Relaxed structures: Fd-3m Si(100) on Fm-3m YN(100)

4 cells of Si(100) on 5 of YN(100), with [01-1] along [01-3]; the film is strained by +0.6% and +0.6% in the plane and −0.5% along its normal. The learned potential PET-MAD placed the film on the substrate, for up to three pairs of terminations. DFT then relaxed up to 6 Å on each side of the interface, with the rest of the substrate held and the rest of the film rigid, and the same atoms of each slab alone.

The interface (H8N50Si68Y50), relaxed in r2SCAN+rVV10:
176
Lattice="3.4554 6.9108 0 -6.9108 3.4554 0 0 0 60.48" pbc="T T F"
Y -1.728 1.726 6.702
N -3.46 3.452 6.739
N -0.005 3.452 6.739
Y -5.183 5.181 6.702
Y -1.728 5.181 6.702
Y 1.728 5.181 6.702
N -3.46 6.907 6.739
N -0.005 6.907 6.739
N 3.451 6.907 6.739
Y -1.728 8.636 6.702
N -1.733 1.727 9.066
Y -6.907 3.456 9.083
Y -3.452 3.456 9.083
Y 0.003 3.456 9.083
N -5.188 5.182 9.066
N -1.733 5.182 9.066
N 1.723 5.182 9.066
Y -3.452 6.911 9.083
Y 0.003 6.911 9.083
N -1.733 8.638 9.066
N 0 0 11.536
Y -1.728 1.728 11.536
N -3.455 3.455 11.536
N 0 3.455 11.536
Y -5.183 5.183 11.536
Y -1.728 5.183 11.536
Y 1.728 5.183 11.536
N -3.455 6.911 11.536
N 0 6.911 11.536
Y -1.728 8.639 11.536
Y 0 0 13.98
N -1.728 1.728 13.98
Y -3.455 3.455 13.98
Y 0 3.455 13.98
N -5.183 5.183 13.98
N -1.728 5.183 13.98
N 1.728 5.183 13.98
Y -3.455 6.911 13.98
Y 0 6.911 13.98
N -1.728 8.639 13.98
N 0 0 16.423
Y -1.728 1.728 16.423
N -3.455 3.455 16.423
N 0 3.455 16.423
Y -5.183 5.183 16.423
Y -1.728 5.183 16.423
Y 1.728 5.183 16.423
N -3.455 6.911 16.423
N 0 6.911 16.423
Y -1.728 8.639 16.423
Y 0 0 18.866
N -1.728 1.728 18.866
Y -3.455 3.455 18.866
Y 0 3.455 18.866
N -5.183 5.183 18.866
N -1.728 5.183 18.866
N 1.728 5.183 18.866
Y -3.455 6.911 18.866
Y 0 6.911 18.866
N -1.728 8.639 18.866
N 0 0 21.31
Y -1.728 1.728 21.31
N -3.455 3.455 21.31
N 0 3.455 21.31
Y -5.183 5.183 21.31
Y -1.728 5.183 21.31
Y 1.728 5.183 21.31
N -3.455 6.911 21.31
N 0 6.911 21.31
Y -1.728 8.639 21.31
Y 0 0 23.753
N -1.728 1.728 23.753
Y -3.455 3.455 23.753
Y 0 3.455 23.753
N -5.183 5.183 23.753
N -1.728 5.183 23.753
N 1.728 5.183 23.753
Y -3.455 6.911 23.753
Y 0 6.911 23.753
N -1.728 8.639 23.753
Y -1.729 1.729 26.182
N 0.027 3.432 26.157
Y -5.189 5.157 26.211
Y -1.757 5.189 26.17
Y 1.757 5.177 26.17
N -3.456 6.911 26.239
N -0.028 6.936 26.157
Y -1.719 8.664 26.212
N -6.862 3.456 26.273
N -3.502 3.455 26.27
N -1.727 1.725 28.41
N -1.752 5.206 28.447
N 1.748 5.164 28.448
Y -0.004 3.537 28.537
Y 0.007 6.828 28.54
Y -3.455 6.909 28.655
Y -3.25 3.427 28.807
Y 3.258 6.937 28.794
N -5.15 5.214 28.937
N -1.766 8.611 28.938
Si -5.257 5.499 30.731
Si -1.675 8.33 30.733
Si -0.515 3.208 31.22
Si 0.474 7.168 31.231
Si -3.469 6.914 31.922
Si -5.198 3.461 32.082
Si -0.017 5.184 32.364
Si -1.742 1.732 32.485
Si 1.822 4.345 33.523
Si -1.852 6.03 33.525
Si 0.023 0.755 33.631
Si -3.507 2.711 33.631
Si 0.895 2.589 34.884
Si -0.925 7.787 34.884
Si -2.628 4.373 34.992
Si 2.597 6.003 34.991
Si -0.879 3.46 36.302
Si -4.335 5.188 36.302
Si 0.848 6.915 36.302
Si -2.607 8.643 36.302
Si -1.743 1.732 37.653
Si -5.199 3.46 37.653
Si -0.016 5.188 37.653
Si -3.471 6.915 37.653
Si -0.016 0.869 39.004
Si -3.471 2.596 39.004
Si 1.712 4.324 39.004
Si -1.743 6.052 39.004
Si 0.848 2.596 40.356
Si -2.607 4.324 40.356
Si 2.576 6.052 40.356
Si -0.879 7.779 40.356
Si -0.879 3.46 41.707
Si -4.335 5.188 41.707
Si 0.848 6.915 41.707
Si -2.607 8.643 41.707
Si -1.743 1.732 43.058
Si -5.199 3.46 43.058
Si -0.016 5.188 43.058
Si -3.471 6.915 43.058
Si -0.016 0.869 44.41
Si -3.471 2.596 44.41
Si 1.712 4.324 44.41
Si -1.743 6.052 44.41
Si 0.848 2.596 45.761
Si -2.607 4.324 45.761
Si 2.576 6.052 45.761
Si -0.879 7.779 45.761
Si -0.879 3.46 47.112
Si -4.335 5.188 47.112
Si 0.848 6.915 47.112
Si -2.607 8.643 47.112
Si -1.744 1.734 48.46
Si -5.199 3.461 48.46
Si -0.016 5.189 48.46
Si -3.471 6.917 48.46
Si -0.027 0.846 49.81
Si -3.482 2.574 49.81
Si 1.701 4.302 49.81
Si -1.754 6.029 49.81
Si 0.834 2.574 51.159
Si -2.622 4.302 51.159
Si 2.561 6.03 51.159
Si -0.894 7.757 51.159
Si -0.751 3.725 52.444
Si -4.206 5.453 52.444
Si 0.977 7.181 52.444
Si -2.478 8.909 52.444
H -1.827 1.583 52.678
H -5.282 3.311 52.678
H -0.099 5.038 52.678
H -3.554 6.766 52.678
H -1.002 3.207 53.813
H -4.458 4.935 53.813
H 0.725 6.663 53.813
H -2.73 8.39 53.813

The strained slab of Fd-3m Si(100) alone (H8Si68), relaxed in r2SCAN+rVV10:
76
Lattice="3.4554 6.9108 0 -6.9108 3.4554 0 0 0 36" pbc="T T F"
Si -0.326 3.179 6.379
Si -3.187 8.928 6.407
Si -5.234 5.635 7.116
Si 1.716 6.48 7.107
Si -1.615 1.788 7.847
Si 0.019 5.046 7.846
Si -5.338 3.414 7.855
Si -3.516 7.047 7.854
Si -3.476 2.593 9.127
Si -1.741 6.053 9.127
Si -0.026 0.876 9.37
Si 1.703 4.324 9.37
Si -2.613 4.325 10.543
Si -0.871 7.773 10.545
Si 0.838 2.6 10.696
Si 2.589 6.044 10.685
Si -0.879 3.458 11.979
Si -4.334 5.185 11.979
Si 0.849 6.913 11.979
Si -2.606 8.641 11.979
Si -1.743 1.73 13.33
Si -5.198 3.458 13.33
Si -0.015 5.185 13.33
Si -3.47 6.913 13.33
Si -0.015 0.866 14.681
Si -3.47 2.594 14.681
Si 1.713 4.322 14.681
Si -1.743 6.049 14.681
Si 0.849 2.594 16.033
Si -2.606 4.322 16.033
Si 2.577 6.049 16.033
Si -0.879 7.777 16.033
Si -0.879 3.458 17.384
Si -4.334 5.185 17.384
Si 0.849 6.913 17.384
Si -2.606 8.641 17.384
Si -1.743 1.73 18.735
Si -5.198 3.458 18.735
Si -0.015 5.185 18.735
Si -3.47 6.913 18.735
Si -0.015 0.866 20.087
Si -3.47 2.594 20.087
Si 1.713 4.322 20.087
Si -1.743 6.049 20.087
Si 0.849 2.594 21.438
Si -2.606 4.322 21.438
Si 2.577 6.049 21.438
Si -0.879 7.777 21.438
Si -0.879 3.458 22.789
Si -4.334 5.185 22.789
Si 0.849 6.913 22.789
Si -2.606 8.641 22.789
Si -1.743 1.731 24.137
Si -5.198 3.459 24.137
Si -0.015 5.187 24.137
Si -3.471 6.915 24.137
Si -0.026 0.844 25.487
Si -3.481 2.572 25.487
Si 1.702 4.299 25.487
Si -1.754 6.027 25.487
Si 0.834 2.572 26.836
Si -2.621 4.3 26.836
Si 2.562 6.027 26.836
Si -0.893 7.755 26.836
Si -0.75 3.723 28.121
Si -4.205 5.451 28.121
Si 0.978 7.178 28.121
Si -2.478 8.906 28.121
H -1.826 1.581 28.355
H -5.281 3.308 28.355
H -0.098 5.036 28.355
H -3.553 6.764 28.355
H -1.002 3.205 29.49
H -4.457 4.933 29.49
H 0.726 6.66 29.49
H -2.729 8.388 29.49
